Relaxed point defects in BaCa2O3 (P-3m1)

Each is one defect in a periodic cell, named by the atoms that it adds and removes. Nearby atoms may have rearranged, and its site needn't be the most stable one. Unless it was free, the lattice is the bulk crystal's, which may come from another functional.

Na in place of one Ca atom (Ba9Ca17NaO27, charge +1), loosely relaxed in r2SCAN:
54
Lattice="-10.6388 0 0 -5.3194 -9.2134 0 -5.3194 3.0711 8.8393" pbc="T T T"
Ba -14.186 -6.185 0.031
Ba -10.613 -6.144 0.005
Ba -7.089 -6.141 0.056
Ba -10.624 0.002 0.119
O -7.254 -8.236 1.596
O -10.779 -8.181 1.734
O -12.444 -5.181 1.75
O -5.299 -4.999 1.652
O -10.601 -2.123 1.69
O -7.065 -2.043 1.689
O -3.504 -2.029 1.74
O -8.864 -5.115 1.761
O -9.386 0.793 2.513
Ca -12.45 -1.021 2.983
Ca -8.887 -7.163 3.056
Na -16.143 -6.842 3.086
Ca -14.174 -4.099 3.071
Ca -10.654 -4.121 3.074
Ca -7.062 -4.14 3.073
Ca -8.704 -1.301 3.086
Ca -5.308 -1.011 3.055
Ca -12.383 -7.129 3.162
O -10.174 0.333 3.76
O -10.658 -6.162 4.434
O -5.324 -3.072 4.409
O -12.354 -3.016 4.407
O -14.14 0.019 4.386
O -7.202 -6.084 4.458
O -14.075 -6.038 4.525
O -8.873 -3.118 4.458
O -7.044 -0.029 4.475
Ca -15.927 -5.094 5.717
Ca -14.145 -2.043 5.741
Ca -12.524 1.121 5.741
Ca -8.811 1.115 5.651
Ca -12.398 -5.096 5.811
Ca -8.886 -5.127 5.762
Ca -10.624 -2.207 5.837
Ca -7.041 -2.069 5.804
Ca -5.321 1.013 5.792
O -12.334 -0.977 6.967
O -10.708 2.045 6.98
O -14.166 -4.057 7.114
O -10.626 -4.1 7.15
O -8.882 -1.148 7.142
O -15.937 -1.022 7.1
O -14.191 2.037 7.122
O -17.732 -4.103 7.161
O -7.063 2.06 7.175
Ba -17.693 -6.183 8.711
Ba -14.237 -6.158 8.784
Ba -14.148 -0.063 8.794
Ba -10.609 0.017 8.777
Ba -7.089 -0.022 8.82

Na in place of one Ca atom (Ba9Ca17NaO27, charge +3), loosely relaxed in r2SCAN:
54
Lattice="-10.6388 0 0 -5.3194 -9.2134 0 -5.3194 3.0711 8.8393" pbc="T T T"
Ba -10.621 -6.106 0.019
Ba -7.111 -6.076 0.021
Ba -12.344 -3.056 0.043
Ba -8.845 -3.015 0.017
Ba -15.923 -9.152 0.111
Ba -14.167 -6.122 0.119
O -13.936 -8.265 1.638
O -10.598 -8.166 1.747
O -7.181 -8.184 1.655
O -5.289 -4.945 1.706
O -3.523 -1.991 1.718
O -8.869 -5.067 1.764
O -10.623 -1.99 1.79
O -7.064 -2.01 1.756
O -12.453 -5.117 1.873
Na -16.387 -6.865 2.863
Ca -12.246 -7.261 3.008
Ca -14.186 -3.87 2.989
Ca -12.464 -0.977 3.031
Ca -8.872 -7.115 3.082
Ca -10.64 -4.059 3.104
Ca -7.101 -4.016 3.085
Ca -8.76 -1.006 3.065
Ca -5.295 -0.983 3.082
O -9.92 0.923 3.989
O -10.681 -6.108 4.446
O -15.916 -3.073 4.426
O -12.405 -3.055 4.437
O -14.153 0.04 4.414
O -7.184 -6.019 4.462
O -8.852 -3.011 4.455
O -10.71 -0.153 4.516
O -7.017 0.017 4.467
Ca -12.426 1.126 5.733
Ca -8.87 -5.077 5.8
Ca -16.109 -5.013 5.807
Ca -10.591 -2.117 5.844
Ca -14.155 -2.018 5.775
Ca -7.048 -2.036 5.799
Ca -5.27 1.061 5.8
Ca -12.234 -5.009 5.902
Ca -8.708 0.873 5.929
O -10.544 2.072 6.917
O -14.177 -4.115 7.015
O -17.718 -4.057 7.139
O -15.918 -1.002 7.126
O -12.372 -0.972 7.059
O -14.149 2.089 7.107
O -7.076 2.09 7.074
O -10.62 -4.05 7.17
O -8.819 -1.052 7.152
Ba -17.639 -6.156 8.776
Ba -14.178 -6.101 8.785
Ba -10.629 0.061 8.808

Na in place of one Ca atom (Ba9Ca17NaO27, charge +2, atomic moments summing to 0.9 μB), loosely relaxed in r2SCAN:
54
Lattice="-10.6388 0 0 -5.3194 -9.2134 0 -5.3194 3.0711 8.8393" pbc="T T T"
Ba -10.617 -6.107 0.019
Ba -7.108 -6.07 0.026
Ba -8.839 -3.019 0.007
Ba -15.934 -9.162 0.11
Ba -14.166 -6.125 0.106
Ba -12.342 -3.057 0.053
O -13.954 -8.277 1.694
O -10.609 -8.165 1.742
O -7.188 -8.185 1.655
O -8.87 -5.074 1.745
O -5.27 -4.955 1.693
O -3.516 -1.986 1.718
O -10.622 -1.987 1.785
O -7.057 -2.008 1.754
O -12.455 -5.131 1.861
Na -16.41 -6.84 2.855
Ca -12.225 -7.259 3.023
Ca -14.187 -3.863 2.983
Ca -12.463 -0.971 3.033
Ca -8.867 -7.118 3.079
Ca -10.628 -4.057 3.1
Ca -7.106 -4.025 3.078
Ca -8.746 -1.049 3.072
Ca -5.291 -0.985 3.085
O -9.901 0.95 3.946
O -10.685 -6.113 4.449
O -15.917 -3.073 4.423
O -12.405 -3.065 4.436
O -14.149 0.043 4.416
O -7.182 -6.028 4.467
O -8.851 -3.018 4.459
O -10.675 -0.121 4.504
O -7.022 0.02 4.468
Ca -12.441 1.128 5.739
Ca -8.868 -5.081 5.791
Ca -16.117 -5.01 5.804
Ca -10.598 -2.111 5.838
Ca -14.148 -2.011 5.776
Ca -7.046 -2.037 5.798
Ca -5.264 1.052 5.804
Ca -12.229 -5.002 5.897
Ca -8.714 0.873 5.934
O -10.554 2.085 6.924
O -14.174 -4.12 7.013
O -17.723 -4.059 7.14
O -15.928 -1.007 7.136
O -12.363 -0.973 7.073
O -14.158 2.093 7.125
O -7.08 2.088 7.081
O -10.614 -4.052 7.164
O -8.823 -1.046 7.162
Ba -17.654 -6.151 8.772
Ba -14.187 -6.099 8.788
Ba -10.641 0.068 8.811

Na in place of one Ca atom (Ba24Ca47NaO72, charge -1), relaxed in r2SCAN:
144
Lattice="5.3194 9.2134 -8.8393 5.3194 9.2134 8.8393 10.6388 -6.1423 -8.8393" pbc="T T T"
Ba 15.957 3.103 -17.62
O 14.076 4.033 -16.014
Ca 14.194 2.068 -14.609
Ca 12.434 5.116 -14.611
Na 15.959 5.112 -14.611
O 12.414 3.071 -13.27
O 14.113 6.183 -13.227
Ca 14.213 4.11 -11.969
Ca 15.959 7.134 -11.97
Ca 12.417 1.027 -11.928
Ca 10.645 4.1 -11.93
Ca 12.409 7.168 -11.928
O 12.411 -1.026 -10.58
O 14.178 2.038 -10.571
O 10.635 2.075 -10.612
O 8.864 5.127 -10.584
O 12.408 5.117 -10.576
O 15.96 5.118 -10.6
O 10.647 8.185 -10.603
O 14.184 8.194 -10.576
O 17.736 8.201 -10.572
Ba 10.64 0.035 -8.862
Ba 12.417 3.072 -8.86
Ba 14.189 6.14 -8.863
Ba 8.886 9.202 -8.856
Ba 15.959 9.209 -8.86
Ba 12.382 -3.086 -8.779
Ba 14.171 -0.012 -8.842
Ba 8.868 3.082 -8.848
Ba 10.641 6.143 -8.847
Ba 7.093 6.166 -8.84
Ba 12.413 9.211 -8.847
Ba 19.507 9.231 -8.842
O 10.639 -1.922 -7.175
O 7.195 10.177 -7.165
O 8.853 1.047 -7.109
O 12.425 1.043 -7.102
O 7.091 4.102 -7.111
O 10.643 4.095 -7.109
O 14.188 4.101 -7.112
O 8.88 7.148 -7.097
O 5.32 7.162 -7.104
O 12.418 7.163 -7.111
O 15.955 7.161 -7.111
O 10.661 10.233 -7.099
O 14.187 10.234 -7.109
O 17.72 10.217 -7.102
Ca 8.879 -1.041 -5.772
Ca 12.399 -1.042 -5.769
Ca 7.094 2.048 -5.772
Ca 10.64 2.044 -5.775
Ca 14.184 2.051 -5.771
Ca 5.317 5.122 -5.764
Ca 8.865 5.122 -5.768
Ca 12.417 5.118 -5.769
Ca 15.957 5.12 -5.768
Ca 7.083 8.21 -5.766
Ca 10.637 8.191 -5.766
Ca 14.188 8.186 -5.769
Ca 17.729 8.189 -5.77
Ca 8.844 11.259 -5.766
Ca 12.408 11.261 -5.768
Ca 15.962 11.262 -5.775
O 7.084 0.013 -4.433
O 10.64 -0.002 -4.431
O 5.315 3.073 -4.428
O 8.865 3.073 -4.429
O 12.411 3.074 -4.424
O 15.958 3.076 -4.425
O 3.539 6.129 -4.424
O 7.098 6.129 -4.42
O 10.642 6.142 -4.424
O 14.185 6.143 -4.424
O 17.727 6.14 -4.425
O 5.32 9.126 -4.381
O 8.868 9.213 -4.42
O 12.414 9.211 -4.424
O 15.955 9.213 -4.424
O 7.169 12.328 -4.381
O 10.652 12.286 -4.42
O 14.183 12.284 -4.429
Ca 5.316 1.026 -3.087
Ca 8.864 1.016 -3.09
Ca 12.412 1.018 -3.089
Ca 3.534 4.089 -3.07
Ca 7.09 4.09 -3.083
Ca 10.637 4.095 -3.087
Ca 14.189 4.098 -3.063
Ca 5.317 7.159 -3.079
Ca 8.863 7.168 -3.081
Ca 12.42 7.162 -3.069
Ca 15.958 7.161 -3.063
Ca 10.636 10.239 -3.081
Ca 14.185 10.239 -3.086
Ca 7.066 10.253 -3.123
Ca 8.871 13.315 -3.08
Ca 12.415 13.313 -3.083
O 10.614 2.037 -1.773
O 7.085 2.045 -1.745
O 14.186 2.05 -1.741
O 3.541 2.051 -1.742
O 5.321 5.104 -1.734
O 8.868 5.114 -1.743
O 12.411 5.122 -1.742
O 15.955 5.121 -1.745
O 7.098 8.181 -1.732
O 10.64 8.189 -1.743
O 14.182 8.189 -1.741
O 8.876 11.261 -1.732
O 12.417 11.262 -1.743
O 10.652 14.338 -1.733
Ba 5.299 3.059 -0.002
Ba 8.858 3.064 -0.009
Ba 12.382 3.053 -0.023
Ba 7.092 6.137 -0.004
Ba 10.649 6.136 -0.006
Ba 5.319 9.209 -0.02
Ba 8.866 9.213 -0.018
Ba 12.422 9.208 -0.006
Ba 7.096 12.288 -0.021
Ba 10.643 12.288 -0.005
Ba 14.209 6.128 0.057
O 3.55 4.096 1.735
O 7.086 4.093 1.729
O 10.613 4.094 1.73
O 5.321 7.169 1.726
O 8.863 7.167 1.73
O 12.406 7.169 1.728
O 7.089 10.24 1.729
O 10.636 10.239 1.73
O 8.864 13.305 1.725
Ca 5.315 5.119 3.076
Ca 8.866 5.117 3.068
Ca 7.089 8.195 3.069
Ca 10.64 8.189 3.068
Ca 8.86 11.262 3.069
O 7.088 6.146 4.411
O 10.624 6.143 4.407
O 3.554 6.156 4.415
O 8.861 9.217 4.411
Ca 5.319 7.18 5.77
Ca 8.862 7.168 5.752
Ca 7.085 10.242 5.778
O 7.087 8.193 7.097
